Relaxed crystal structures

Li2CdAs2 (P63mc), relaxed in r2SCAN+rVV10:
{"group": "P6_3mc", "cell": {"a": 4.445, "c": 12.022}, "sites": [["As", "2b", "1/3", "2/3", 0.354], ["As", "2b", "1/3", "2/3", 0.1442], ["Cd", "2b", "1/3", "2/3", 0.9059], ["Li", "2b", "1/3", "2/3", 0.5892], ["Li", "2a", 0, 0, 0.2003]]}

Th5As6Br2 (C2), relaxed in r2SCAN+rVV10:
{"group": "C2", "cell": {"a": 12.373, "b": 9.003, "c": 8.784, "beta": 133.22}, "sites": [["Th", "4c", 0.2236, 0.625, 0.0813], ["Th", "4c", 0.3852, 0.8462, 0.633], ["Th", "2b", 0, 0.7089, 0.5], ["As", "4c", 0.9015, 0.6651, 0.7228], ["As", "4c", 0.1915, 0.3001, 0.1179], ["As", "4c", 0.3263, 0.9302, 0.2557], ["Br", "4c", 0.9567, 0.0241, 0.6529]]}

LaCdAs2 (P21/m), relaxed in r2SCAN+rVV10:
{"group": "P2_1/m", "cell": {"a": 4.231, "b": 4.061, "c": 11.232, "beta": 97.25}, "sites": [["La", "2e", 0.216, 0.25, 0.283], ["Cd", "2e", 0.7623, 0.25, 0.0107], ["As", "2e", 0.324, 0.25, 0.8086], ["As", "2e", 0.8052, 0.25, 0.4961]]}

CaCdAs2 (P21/m), relaxed in r2SCAN+rVV10:
{"group": "P2_1/m", "cell": {"a": 4.177, "b": 4.07, "c": 10.733, "beta": 91.78}, "sites": [["Ca", "2e", 0.2754, 0.25, 0.2864], ["Cd", "2e", 0.7496, 0.25, -0.001], ["As", "2e", 0.2357, 0.25, 0.8274], ["As", "2e", 0.8083, 0.25, 0.4936]]}
